Relaxed structures: Fm-3m NaCl(100) on P-1 Nb2Se9(001)

9 cells of NaCl(100) on 2 of Nb2Se9(001), with [01-1] along [110]; the film is strained by +1.8% and −2.6% in the plane and +0.4% along its normal. The learned potential PET-MAD placed the film on the substrate, for up to three pairs of terminations. DFT then relaxed up to 6 Å on each side of the interface, with the rest of the substrate held and the rest of the film rigid, and the same atoms of each slab alone.

The interface (63 Cl, 63 Na, 24 Nb and 108 Se atoms), relaxed in r2SCAN+rVV10:
258
Lattice="7.8754 8.3788 0 -8.5322 8.3788 0 0 0 60.48" pbc="T T F"
Se -3.529 4.086 6.938
Se -3.858 12.465 6.938
Se -1.572 2.851 6.983
Se -1.9 11.23 6.983
Se -4.358 8.835 8.862
Se 3.846 8.835 8.862
Se 1.272 1.839 9.018
Se 0.943 10.218 9.018
Nb -3.464 11.035 8.982
Nb 4.74 11.035 8.982
Se 2.613 3.654 9.697
Se 2.284 12.033 9.697
Se -0.947 2.112 10.258
Se -1.275 10.491 10.258
Se -6.58 7.335 11.188
Se 1.624 7.335 11.188
Nb -5.658 9.834 11.175
Nb 2.546 9.834 11.175
Se -3.374 11.29 11.53
Se 4.83 11.29 11.53
Se -4.59 7.69 12.329
Se 3.614 7.69 12.329
Se 0.768 2.373 12.46
Se 0.44 10.752 12.46
Se -1.105 7.564 13.108
Se 7.099 7.564 13.108
Nb -6.806 8.517 13.524
Nb 1.398 8.517 13.524
Se -5.723 10.863 13.648
Se 2.481 10.863 13.648
Se -2.277 8.783 14.751
Se 5.927 8.783 14.751
Se 1.556 6.188 14.944
Se 1.228 14.566 14.944
Se -3.104 5.219 14.973
Se -3.433 13.598 14.973
Se -1.069 4.107 15.062
Se -1.397 12.486 15.062
Nb -1.019 6.672 15.705
Nb -1.347 15.051 15.705
Se 0.462 0.718 15.83
Se -5.601 8.114 15.849
Se 2.603 8.114 15.849
Se 0.134 9.097 15.83
Se 2.404 3.19 17.246
Se 2.076 11.569 17.246
Se -3.659 10.585 17.265
Se 4.545 10.585 17.265
Nb -2.177 4.631 17.39
Nb -2.506 13.01 17.39
Se -2.127 7.197 18.033
Se 6.077 7.197 18.033
Se -0.092 6.084 18.122
Se -0.42 14.463 18.122
Se -4.752 5.116 18.151
Se 3.451 5.116 18.151
Se -0.919 2.521 18.344
Se -1.248 10.899 18.344
Se -5.923 8.704 19.51
Se 2.281 8.704 19.51
Nb -4.944 11.153 19.564
Nb 3.26 11.153 19.564
Se -2.113 3.762 19.983
Se -2.442 12.141 19.983
Se 1.398 3.684 20.707
Se -3.959 8.983 20.723
Se 4.245 8.983 20.723
Se 1.069 12.062 20.707
Se -0.12 0.526 21.447
Se -0.448 8.905 21.447
Se 3.361 3.963 21.92
Nb -6.15 9.893 21.866
Nb 2.054 9.893 21.866
Se 3.033 12.342 21.92
Se -1.314 1.768 23.086
Se -1.642 10.147 23.086
Se -2.469 6.583 23.308
Se 5.734 6.583 23.308
Se -6.013 7.551 23.279
Se 2.191 7.551 23.279
Se -0.434 5.47 23.397
Se -0.763 13.849 23.397
Nb -0.384 8.036 24.04
Nb -0.712 16.415 24.04
Se 1.097 2.082 24.164
Se -4.966 9.477 24.184
Se 3.238 9.477 24.184
Se 0.769 10.46 24.164
Se -2.695 3.57 25.6
Se 3.039 4.553 25.581
Se -3.024 11.949 25.6
Se 2.711 12.932 25.581
Nb -1.542 5.995 25.724
Nb -1.871 14.373 25.724
Se -1.492 8.56 26.367
Se 6.712 8.56 26.367
Se -4.117 6.48 26.486
Se 4.086 6.48 26.486
Se 0.543 7.448 26.457
Se 0.214 15.827 26.457
Se -0.284 3.884 26.679
Se -0.613 12.263 26.679
Se 2.978 10.1 27.82
Nb -3.933 4.143 27.922
Se -5.16 10.054 27.886
Nb -4.299 12.51 27.92
Se -1.453 5.111 28.326
Se -1.802 13.554 28.283
Se 2.01 5.011 29.033
Se 4.987 10.294 28.961
Se -3.273 10.435 29.254
Se 1.862 13.401 29.313
Se 0.586 1.694 29.424
Se 0.318 10.314 29.649
Nb -5.587 11.237 30.233
Se 3.956 5.303 30.268
Nb 2.857 11.132 30.257
Se -3.946 5.166 30.367
Se -1.148 11.576 31.006
Se 2.664 8.675 31.339
Se 6.023 8.52 31.561
Nb 0.376 1.616 31.784
Se -5.616 9.08 31.93
Nb 0.433 9.879 32.153
Se -0.908 3.685 32.276
Se 4.16 10.148 32.471
Se 1.555 3.697 32.607
Se -4.437 10.984 32.59
Se 1.928 11.711 32.816
Se -0.898 16.302 33.137
Se 0.259 7.796 33.513
Se -1.536 9.296 33.578
Cl -6.446 8.168 36.435
Cl -0.756 2.584 36.493
Cl -3.603 5.375 36.482
Cl 1.874 5.379 36.477
Cl 4.483 8.177 36.456
Na 7.218 8.18 36.547
Cl -3.815 10.961 36.497
Cl 1.645 10.951 36.516
Cl -1.192 13.749 36.48
Na 1.978 2.59 36.551
Na -0.864 5.361 36.612
Na 4.607 5.383 36.607
Na -3.711 8.167 36.631
Na 1.741 8.167 36.599
Na -1.083 10.935 36.602
Na 4.386 10.966 36.601
Na 1.54 13.749 36.591
Cl -0.991 8.13 36.785
Na -0.748 2.584 39.326
Cl 1.986 2.59 39.335
Na -3.592 5.388 39.326
Na 1.871 5.384 39.323
Na -6.45 8.181 39.315
Na 4.501 8.181 39.32
Cl 7.231 8.175 39.333
Na -3.814 10.97 39.331
Na 1.651 10.966 39.335
Na -1.188 13.765 39.322
Cl 1.547 13.767 39.348
Cl -0.859 5.36 39.379
Cl 4.608 5.388 39.353
Cl -3.729 8.179 39.381
Na -0.971 8.173 39.439
Cl 1.781 8.173 39.373
Cl -1.083 10.985 39.373
Cl 4.389 10.971 39.353
Cl -0.752 2.592 42.144
Na 1.983 2.592 42.144
Cl -3.596 5.385 42.144
Na -0.861 5.384 42.144
Cl 1.873 5.385 42.144
Na 4.608 5.385 42.144
Cl -6.44 8.177 42.144
Na -3.705 8.177 42.144
Cl -0.971 8.177 42.144
Na 1.764 8.177 42.144
Cl 4.498 8.177 42.144
Na 7.233 8.177 42.144
Cl -3.815 10.97 42.144
Na -1.08 10.97 42.144
Cl 1.654 10.97 42.144
Na 4.389 10.97 42.144
Cl -1.19 13.763 42.144
Na 1.545 13.763 42.144
Na -0.752 2.592 44.931
Cl 1.983 2.592 44.931
Na -3.596 5.385 44.931
Cl -0.861 5.384 44.931
Na 1.873 5.385 44.931
Cl 4.608 5.385 44.931
Na -6.44 8.177 44.931
Cl -3.705 8.177 44.931
Na -0.971 8.177 44.931
Cl 1.764 8.177 44.931
Na 4.498 8.177 44.931
Cl 7.233 8.177 44.931
Na -3.815 10.97 44.931
Cl -1.08 10.97 44.931
Na 1.654 10.97 44.931
Cl 4.389 10.97 44.931
Na -1.19 13.763 44.931
Cl 1.545 13.763 44.931
Cl -0.752 2.592 47.717
Na 1.983 2.592 47.717
Cl -3.596 5.385 47.717
Na -0.861 5.384 47.717
Cl 1.873 5.385 47.717
Na 4.608 5.385 47.717
Cl -6.44 8.177 47.717
Na -3.705 8.177 47.717
Cl -0.971 8.177 47.717
Na 1.764 8.177 47.717
Cl 4.498 8.177 47.717
Na 7.233 8.177 47.717
Cl -3.815 10.97 47.717
Na -1.08 10.97 47.717
Cl 1.654 10.97 47.717
Na 4.389 10.97 47.717
Cl -1.19 13.763 47.717
Na 1.545 13.763 47.717
Na -0.74 2.599 50.52
Cl 1.988 2.592 50.49
Na -3.584 5.392 50.52
Cl -0.856 5.385 50.49
Na 1.885 5.392 50.52
Cl 4.613 5.385 50.49
Na -6.428 8.185 50.52
Cl -3.7 8.178 50.49
Na -0.959 8.185 50.52
Cl 1.769 8.178 50.49
Na 4.51 8.185 50.52
Cl 7.238 8.178 50.49
Na -3.803 10.977 50.52
Cl -1.075 10.971 50.49
Na 1.666 10.977 50.52
Cl 4.394 10.971 50.49
Na -1.178 13.77 50.52
Cl 1.55 13.764 50.49
Na 1.988 2.594 53.233
Na -0.857 5.387 53.233
Na 4.613 5.387 53.233
Na -3.701 8.18 53.233
Na 1.769 8.18 53.233
Na 7.238 8.18 53.233
Na -1.075 10.973 53.233
Na 4.394 10.973 53.233
Na 1.55 13.766 53.233
Cl -0.747 2.592 53.341
Cl -3.591 5.385 53.341
Cl 1.878 5.385 53.341
Cl -6.435 8.178 53.341
Cl -0.966 8.178 53.341
Cl 4.503 8.178 53.341
Cl -3.81 10.971 53.341
Cl 1.659 10.971 53.341
Cl -1.185 13.764 53.341

The strained slab of Fm-3m NaCl(100) alone (63 Cl and 63 Na atoms), relaxed in r2SCAN+rVV10:
126
Lattice="7.8754 8.3788 0 -8.5322 8.3788 0 0 0 30.24" pbc="T T F"
Cl -0.743 2.645 6.716
Cl -3.588 5.438 6.719
Cl 1.881 5.437 6.716
Cl -6.432 8.23 6.717
Cl -0.963 8.231 6.713
Cl 4.506 8.229 6.713
Cl -3.807 11.023 6.715
Cl 1.66 11.023 6.715
Cl -1.183 13.814 6.714
Na 1.992 2.647 6.824
Na -0.853 5.439 6.825
Na 4.615 5.438 6.826
Na -3.698 8.232 6.825
Na 1.772 8.232 6.823
Na 7.241 8.23 6.822
Na -1.073 11.024 6.826
Na 4.396 11.023 6.823
Na 1.552 13.819 6.824
Na -0.746 2.639 9.522
Na -3.59 5.436 9.526
Na 1.878 5.436 9.521
Na -6.433 8.227 9.529
Na -0.965 8.23 9.52
Na 4.503 8.228 9.525
Na -3.809 11.022 9.523
Na 1.658 11.023 9.524
Na -1.186 13.814 9.521
Cl 1.988 2.641 9.56
Cl -0.856 5.436 9.56
Cl 4.611 5.436 9.559
Cl -3.699 8.229 9.56
Cl 1.767 8.229 9.559
Cl 7.237 8.227 9.557
Cl -1.077 11.024 9.56
Cl 4.393 11.02 9.559
Cl 1.55 13.815 9.558
Cl -0.748 2.645 12.331
Na 1.986 2.645 12.331
Cl -3.592 5.438 12.331
Na -0.858 5.438 12.331
Cl 1.877 5.438 12.331
Na 4.612 5.438 12.331
Cl -6.436 8.231 12.331
Na -3.702 8.231 12.331
Cl -0.967 8.231 12.331
Na 1.768 8.231 12.331
Cl 4.502 8.231 12.331
Na 7.237 8.231 12.331
Cl -3.811 11.024 12.331
Na -1.077 11.024 12.331
Cl 1.658 11.024 12.331
Na 4.393 11.024 12.331
Cl -1.186 13.817 12.331
Na 1.549 13.817 12.331
Na -0.748 2.645 15.117
Cl 1.986 2.645 15.117
Na -3.592 5.438 15.117
Cl -0.858 5.438 15.117
Na 1.877 5.438 15.117
Cl 4.612 5.438 15.117
Na -6.436 8.231 15.117
Cl -3.702 8.231 15.117
Na -0.967 8.231 15.117
Cl 1.768 8.231 15.117
Na 4.502 8.231 15.117
Cl 7.237 8.231 15.117
Na -3.811 11.024 15.117
Cl -1.077 11.024 15.117
Na 1.658 11.024 15.117
Cl 4.393 11.024 15.117
Na -1.186 13.817 15.117
Cl 1.549 13.817 15.117
Cl -0.748 2.645 17.904
Na 1.986 2.645 17.904
Cl -3.592 5.438 17.904
Na -0.858 5.438 17.904
Cl 1.877 5.438 17.904
Na 4.612 5.438 17.904
Cl -6.436 8.231 17.904
Na -3.702 8.231 17.904
Cl -0.967 8.231 17.904
Na 1.768 8.231 17.904
Cl 4.502 8.231 17.904
Na 7.237 8.231 17.904
Cl -3.811 11.024 17.904
Na -1.077 11.024 17.904
Cl 1.658 11.024 17.904
Na 4.393 11.024 17.904
Cl -1.186 13.817 17.904
Na 1.549 13.817 17.904
Cl 1.991 2.646 20.677
Na -0.736 2.652 20.707
Na -3.58 5.445 20.707
Cl -0.853 5.439 20.677
Na 1.889 5.445 20.707
Cl 4.617 5.439 20.677
Na -6.424 8.238 20.707
Cl -3.697 8.232 20.677
Na -0.955 8.238 20.707
Cl 1.773 8.232 20.677
Na 4.514 8.238 20.707
Cl 7.242 8.232 20.677
Na -3.799 11.031 20.707
Cl -1.072 11.024 20.677
Na 1.67 11.031 20.707
Cl 4.398 11.024 20.677
Na -1.174 13.824 20.707
Cl 1.554 13.817 20.677
Na 1.991 2.647 23.42
Na -0.853 5.44 23.42
Na 4.616 5.44 23.42
Na -3.697 8.233 23.42
Na 1.772 8.233 23.42
Na 7.241 8.233 23.42
Na -1.072 11.026 23.42
Na 4.397 11.026 23.42
Na 1.553 13.819 23.42
Cl -0.744 2.645 23.527
Cl -3.588 5.438 23.527
Cl 1.881 5.438 23.527
Cl -6.432 8.231 23.527
Cl -0.963 8.231 23.527
Cl 4.507 8.231 23.527
Cl -3.807 11.024 23.527
Cl 1.662 11.024 23.527
Cl -1.182 13.817 23.527
